Relaxed structures: Ba2OsInO6

In Ba2OsInO6, one Ba atom in 6 was replaced by Na, K or Rb. All runs used one cell of 30 atoms, in which the atoms and the lattice relaxed.

Ba2OsInO6 (Fm-3m), spin-polarized, not the ground state, relaxed in r2SCAN+D3(BJ):
{"group": "Fm-3m", "cell": {"a": 8.214}, "sites": [["Ba", "8c", 0.25, 0.25, 0.25], ["In", "4a", 0, 0, 0], ["O", "24e", 0, 0, 0.2606], ["Os", "4b", 0, 0, 0.5]]}

Na substituting for Ba in Ba2OsInO6 (Fm-3m), 1 in 6, spin-polarized, not the ground state, relaxed in r2SCAN:
{"group": "I-4m2", "cell": {"a": 5.794, "c": 24.578}, "sites": [["Ba", "2c", 0, 0.5, 0.25], ["Ba", "4f", 0, 0.5, 0.0838], ["Ba", "4f", 0, 0.5, 0.5855], ["In", "2a", 0, 0, 0], ["In", "4e", 0, 0, 0.3315], ["Na", "2d", 0, 0.5, 0.75], ["O", "4e", 0, 0, 0.0874], ["O", "4e", 0, 0, 0.2454], ["O", "4e", 0, 0, 0.42], ["O", "8g", 0.2389, 0.2389, 0.5], ["O", "16j", 0.2362, 0.2402, 0.1661], ["Os", "2b", 0, 0, 0.5], ["Os", "4e", 0, 0, 0.1677]]}

Na substituting for Ba in Ba2OsInO6 (Fm-3m), 1 in 6, spin-polarized, not the ground state, relaxed in PBEsol:
{"group": "I-4m2", "cell": {"a": 5.769, "c": 24.48}, "sites": [["Ba", "2c", 0, 0.5, 0.25], ["Ba", "4f", 0, 0.5, 0.0839], ["Ba", "4f", 0, 0.5, 0.5854], ["In", "2a", 0, 0, 0], ["In", "4e", 0, 0, 0.3315], ["Na", "2d", 0, 0.5, 0.75], ["O", "4e", 0, 0, 0.0871], ["O", "4e", 0, 0, 0.2453], ["O", "4e", 0, 0, 0.4201], ["O", "8g", 0.2387, 0.2387, 0.5], ["O", "16j", 0.236, 0.2409, 0.1655], ["Os", "2b", 0, 0, 0.5], ["Os", "4e", 0, 0, 0.1673]]}

Na substituting for Ba in Ba2OsInO6 (Fm-3m), 1 in 6, spin-polarized, not the ground state, relaxed in r2SCAN+D3(BJ):
{"group": "I-4m2", "cell": {"a": 5.778, "c": 24.51}, "sites": [["Ba", "2c", 0, 0.5, 0.25], ["Ba", "4f", 0, 0.5, 0.0838], ["Ba", "4f", 0, 0.5, 0.5854], ["In", "2a", 0, 0, 0], ["In", "4e", 0, 0, 0.3316], ["Na", "2d", 0, 0.5, 0.75], ["O", "4e", 0, 0, 0.0874], ["O", "4e", 0, 0, 0.2455], ["O", "4e", 0, 0, 0.42], ["O", "8g", 0.2391, 0.2391, 0.5], ["O", "16j", 0.2365, 0.2402, 0.1661], ["Os", "2b", 0, 0, 0.5], ["Os", "4e", 0, 0, 0.1678]]}

K substituting for Ba in Ba2OsInO6 (Fm-3m), 1 in 6, spin-polarized, not the ground state, relaxed in r2SCAN:
{"group": "I-4m2", "cell": {"a": 5.804, "c": 24.616}, "sites": [["Ba", "2c", 0, 0.5, 0.25], ["Ba", "4f", 0, 0.5, 0.0837], ["Ba", "4f", 0, 0.5, 0.585], ["In", "2a", 0, 0, 0], ["In", "4e", 0, 0, 0.3318], ["K", "2d", 0, 0.5, 0.75], ["O", "4e", 0, 0, 0.0871], ["O", "4e", 0, 0, 0.2451], ["O", "4e", 0, 0, 0.4202], ["O", "8g", 0.2387, 0.2387, 0.5], ["O", "16j", 0.2349, 0.2414, 0.1653], ["Os", "2b", 0, 0, 0.5], ["Os", "4e", 0, 0, 0.1672]]}

K substituting for Ba in Ba2OsInO6 (Fm-3m), 1 in 6, spin-polarized, not the ground state, relaxed in PBEsol:
{"group": "I-4m2", "cell": {"a": 5.778, "c": 24.512}, "sites": [["Ba", "2c", 0, 0.5, 0.25], ["Ba", "4f", 0, 0.5, 0.0837], ["Ba", "4f", 0, 0.5, 0.585], ["In", "2a", 0, 0, 0], ["In", "4e", 0, 0, 0.3317], ["K", "2d", 0, 0.5, 0.75], ["O", "4e", 0, 0, 0.0868], ["O", "4e", 0, 0, 0.2451], ["O", "4e", 0, 0, 0.4203], ["O", "8g", 0.2386, 0.2386, 0.5], ["O", "16j", 0.2347, 0.242, 0.1648], ["Os", "2b", 0, 0, 0.5], ["Os", "4e", 0, 0, 0.1669]]}

K substituting for Ba in Ba2OsInO6 (Fm-3m), 1 in 6, spin-polarized, not the ground state, relaxed in r2SCAN+D3(BJ):
{"group": "I-4m2", "cell": {"a": 5.788, "c": 24.548}, "sites": [["Ba", "2c", 0, 0.5, 0.25], ["Ba", "4f", 0, 0.5, 0.0836], ["Ba", "4f", 0, 0.5, 0.585], ["In", "2a", 0, 0, 0], ["In", "4e", 0, 0, 0.3318], ["K", "2d", 0, 0.5, 0.75], ["O", "4e", 0, 0, 0.0871], ["O", "4e", 0, 0, 0.2452], ["O", "4e", 0, 0, 0.4202], ["O", "8g", 0.2389, 0.2389, 0.5], ["O", "16j", 0.2351, 0.2415, 0.1653], ["Os", "2b", 0, 0, 0.5], ["Os", "4e", 0, 0, 0.1673]]}

Rb substituting for Ba in Ba2OsInO6 (Fm-3m), 1 in 6, spin-polarized, not the ground state, relaxed in r2SCAN:
{"group": "I-4m2", "cell": {"a": 5.814, "c": 24.65}, "sites": [["Ba", "2c", 0, 0.5, 0.25], ["Ba", "4f", 0, 0.5, 0.0835], ["Ba", "4f", 0, 0.5, 0.5847], ["In", "2a", 0, 0, 0], ["In", "4e", 0, 0, 0.3319], ["O", "4e", 0, 0, 0.0868], ["O", "4e", 0, 0, 0.2448], ["O", "4e", 0, 0, 0.4204], ["O", "8g", 0.2384, 0.2384, 0.5], ["O", "16j", 0.2337, 0.2425, 0.1645], ["Os", "2b", 0, 0, 0.5], ["Os", "4e", 0, 0, 0.1668], ["Rb", "2d", 0, 0.5, 0.75]]}

Rb substituting for Ba in Ba2OsInO6 (Fm-3m), 1 in 6, spin-polarized, not the ground state, relaxed in PBEsol:
{"group": "I-4m2", "cell": {"a": 5.787, "c": 24.541}, "sites": [["Ba", "2c", 0, 0.5, 0.25], ["Ba", "4f", 0, 0.5, 0.0836], ["Ba", "4f", 0, 0.5, 0.5847], ["In", "2a", 0, 0, 0], ["In", "4e", 0, 0, 0.3319], ["O", "4e", 0, 0, 0.0866], ["O", "4e", 0, 0, 0.2448], ["O", "4e", 0, 0, 0.4205], ["O", "8g", 0.2384, 0.2384, 0.5], ["O", "16j", 0.2336, 0.243, 0.1641], ["Os", "2b", 0, 0, 0.5], ["Os", "4e", 0, 0, 0.1665], ["Rb", "2d", 0, 0.5, 0.75]]}

Rb substituting for Ba in Ba2OsInO6 (Fm-3m), 1 in 6, spin-polarized, not the ground state, relaxed in r2SCAN+D3(BJ):
{"group": "I-4m2", "cell": {"a": 5.798, "c": 24.582}, "sites": [["Ba", "2c", 0, 0.5, 0.25], ["Ba", "4f", 0, 0.5, 0.0834], ["Ba", "4f", 0, 0.5, 0.5847], ["In", "2a", 0, 0, 0], ["In", "4e", 0, 0, 0.332], ["O", "4e", 0, 0, 0.0867], ["O", "4e", 0, 0, 0.2449], ["O", "4e", 0, 0, 0.4203], ["O", "8g", 0.2387, 0.2387, 0.5], ["O", "16j", 0.2339, 0.2426, 0.1646], ["Os", "2b", 0, 0, 0.5], ["Os", "4e", 0, 0, 0.1668], ["Rb", "2d", 0, 0.5, 0.75]]}
